Relaxed point defects in SbBi3Sc4 (Pm-3m)

Each is one defect in a periodic cell, named by the atoms that it adds and removes. Nearby atoms may have rearranged, and its site needn't be the most stable one. Unless it was free, the lattice is the bulk crystal's, which may come from another functional.

One interstitial H atom (Bi12HSb4Sc16), relaxed in r2SCAN+rVV10 with the lattice free:
33
Lattice="5.9565 5.9565 5.9135 -5.9125 5.9545 -5.9555 -5.9545 5.9125 5.9555" pbc="T T T"
Sc -2.979 3.04 -2.991
Bi -2.966 6.015 -2.993
Sc -8.825 8.887 -2.991
Bi -5.851 8.9 -2.993
Sc -2.81 9.055 -2.753
H -1.731 10.134 -1.267
Sc -0.227 9.051 -0.178
Sc -2.814 11.639 -0.178
Sc -0.005 3.028 -0.017
Sc -2.966 5.774 -0.03
Sb -0.007 5.996 -0.033
Sc -6.091 8.899 -0.03
Sc -8.837 11.86 -0.017
Sb -5.87 11.859 -0.033
Bi -3.192 8.673 0.208
Bi -0.002 8.901 2.861
Bi -2.965 11.863 2.861
Sc 0.01 11.875 2.948
Bi -3.006 5.906 2.964
Sc -0.029 5.919 2.951
Bi -5.959 8.86 2.964
Sc -5.946 11.836 2.951
Sc -2.966 8.9 3.109
Sc -0.005 8.886 5.836
Sc -2.979 11.861 5.836
Bi 2.98 8.764 5.894
Sb -0.007 11.858 5.919
Bi -3.101 14.845 5.894
Sb -5.881 5.985 5.978
Bi -2.976 8.889 6.071
Bi 0.089 8.844 8.79
Bi -3.022 11.955 8.79
Sc -0.031 11.834 8.902
